Relaxed structures from a DFT study of the aqueous cleavage of the Si-N bond of Si(NH2)3-NHSiH3 (a cluster model of silicon nitride) by water (helped by acetic acid); 3 further explicit waters

They can include metastable forms and fragments. Learned potentials proposed many of the starting structures.

The reactants' complex (2 C, 22 H, 4 N, 6 O and 2 Si atoms, singlet), relaxed in B3LYP-D4 in a continuum of water:
36
pbc="F F F"
N -0.326 -1.028 -0.773
Si -1.499 -0.383 0.456
N -2.412 -1.76 0.851
N -2.125 0.995 -0.36
N -0.721 0.164 1.863
Si -0.314 -0.716 3.306
O -1.495 -0.749 -3.344
C 2.741 1.714 1.38
C 2.464 0.453 0.583
O 1.933 0.59 -0.567
O 2.738 -0.667 1.093
O 1.498 -2.967 0.352
O 0.161 2.514 -1.292
O -0.337 1.686 -3.847
H -0.728 -1.077 -1.737
H 0.064 -1.951 -0.507
H -2.637 -2.46 0.147
H -3.149 -1.706 1.553
H -2.556 0.847 -1.274
H -2.718 1.621 0.187
H -0.379 1.126 1.838
H 0.289 -2.032 2.985
H -1.505 -0.966 4.159
H 0.654 0.107 4.07
H -1.247 -1.371 -4.044
H -1.066 0.109 -3.594
H 3.403 1.519 2.234
H 1.779 2.096 1.759
H 3.171 2.493 0.735
H 0.52 -0.407 -0.824
H 1.981 -2.133 0.598
H 1.169 -3.314 1.195
H 0.892 1.914 -0.997
H -0.647 2.089 -0.918
H 0.504 1.626 -4.324
H -0.099 2.024 -2.943

The products' complex (2 C, 22 H, 4 N, 6 O and 2 Si atoms, singlet), relaxed in B3LYP-D4 in a continuum of water:
36
pbc="F F F"
N 2.588 1.561 -1.602
Si 0.842 1.042 -0.807
N 1.319 -0.856 -1.01
N 0.524 2.993 -0.577
N -2.372 -0.124 -2.442
Si -2.371 -1.765 -2.979
O -0.935 1.012 4.535
C -0.259 -2.375 3.663
C 0.03 -1.64 2.366
O -0.136 -0.372 2.368
O 0.412 -2.285 1.357
O 1.682 1.054 0.714
O 0.271 1.138 -2.433
O -0.711 0.649 -0.165
H 3.286 1.79 -0.889
H 2.992 0.82 -2.183
H 2.324 -1.041 -1.067
H 0.895 -1.278 -1.84
H 1.315 3.501 -0.171
H -0.26 3.12 0.068
H -2.083 0.064 -1.473
H -1.041 -2.344 -2.663
H -2.595 -1.784 -4.446
H -3.402 -2.647 -2.358
H 1.176 0.589 1.409
H -0.645 0.457 3.762
H -0.09 -3.455 3.567
H 0.383 -1.972 4.463
H -1.302 -2.191 3.964
H 2.505 2.373 -2.221
H 0.268 3.464 -1.449
H 0.974 -1.384 -0.184
H -0.663 0.288 0.745
H -3.165 0.465 -2.695
H -0.622 0.757 -2.561
H -1.134 0.373 5.234

An intermediate (2 C, 22 H, 4 N, 6 O and 2 Si atoms, singlet), relaxed in B3LYP-D4 in a continuum of water:
36
pbc="F F F"
N 1.287 0.749 -2.683
Si 0.37 0.087 -1.39
N -0.397 -1.486 -1.448
N 1.992 -0.742 -0.651
N -1.272 0.968 -2.085
Si -1.463 2.721 -1.712
O -0.856 -2.257 1.256
C 2.404 -0.412 4.127
C 1.837 -0.375 2.719
O 1.661 -1.484 2.125
O 1.583 0.748 2.193
O 0.123 0.963 0.008
O -3.653 -0.077 -0.756
O -2.121 0.194 1.494
H 2.274 0.557 -2.823
H 0.89 1.243 -3.476
H -1.265 -1.581 -1.973
H 0.199 -2.279 -1.682
H 2.751 -0.06 -0.55
H 2.363 -1.495 -1.238
H -1.344 0.802 -3.096
H -2.087 2.841 -0.382
H -2.364 3.286 -2.744
H -0.151 3.39 -1.78
H 0.025 -2.012 1.623
H -0.764 -2.03 0.293
H 1.826 -1.117 4.744
H 3.439 -0.789 4.084
H 2.402 0.581 4.595
H 0.732 0.846 0.796
H 1.836 -1.134 0.3
H -2.105 0.489 -1.682
H -3.183 -0.018 0.116
H -3.802 -1.024 -0.895
H -1.774 -0.727 1.572
H -1.392 0.634 1

An intermediate (2 C, 22 H, 4 N, 6 O and 2 Si atoms, singlet), relaxed in B3LYP-D4 in a continuum of water:
36
pbc="F F F"
N 0.635 3.026 1.216
Si 0.492 1.389 -0.036
N -0.955 0.956 0.872
N 0.383 2.526 -1.331
N 2.066 0.863 0.562
Si 3.219 0.014 -0.422
O -1.963 -0.189 -2.561
C -1.185 -4.193 0.556
C -1.06 -2.902 -0.202
O -1.959 -2.448 -0.911
O 0.101 -2.304 -0.036
O 0.402 -0.019 -1.091
O -3.053 1.696 -0.803
O 1.335 -1.292 2.414
H -0.211 3.604 1.192
H 1.414 3.639 0.959
H -1.099 1.343 1.803
H -1.159 -0.042 0.908
H 0.226 3.522 -1.22
H 0.207 2.222 -2.284
H 2.522 1.466 1.246
H 4.543 0.166 0.239
H 3.338 0.553 -1.803
H 2.931 -1.436 -0.527
H -2.439 0.483 -2.02
H -2.013 -1.008 -2.02
H -2.16 -4.66 0.371
H -1.059 -3.995 1.632
H -0.376 -4.875 0.252
H 0.779 2.766 2.197
H 0.186 -1.375 -0.507
H -0.33 0.021 -1.745
H -2.334 1.474 -0.138
H -3.875 1.38 -0.4
H 0.864 -1.856 1.776
H 1.588 -0.516 1.862

An intermediate (2 C, 22 H, 4 N, 6 O and 2 Si atoms, singlet), relaxed in B3LYP-D4 in a continuum of water:
36
pbc="F F F"
N 0.616 3.04 1.228
Si 0.5 1.45 0.034
N -0.927 0.928 0.905
N 0.338 2.5 -1.315
N 2.07 0.879 0.566
Si 3.258 0.115 -0.448
O -1.814 -0.245 -2.489
C -1.309 -4.104 0.654
C -1.077 -2.893 -0.226
O -1.944 -2.559 -1.07
O 0.025 -2.267 -0.048
O 0.38 -0.013 -1.114
O -3.094 1.541 -0.775
O 1.338 -1.495 2.256
H -0.235 3.612 1.192
H 1.393 3.659 0.974
H -1.091 1.299 1.84
H -1.097 -0.076 0.929
H 0.42 3.51 -1.265
H 0.362 2.167 -2.273
H 2.502 1.415 1.318
H 4.57 0.262 0.233
H 3.355 0.735 -1.795
H 2.993 -1.332 -0.638
H -2.383 0.379 -1.98
H -1.913 -1.114 -2.016
H -2.259 -4.601 0.419
H -1.31 -3.789 1.71
H -0.478 -4.815 0.529
H 0.754 2.791 2.213
H 0.263 -0.956 -0.677
H -0.403 0.015 -1.758
H -2.363 1.378 -0.112
H -3.891 1.173 -0.365
H 0.839 -1.934 1.531
H 1.61 -0.654 1.833
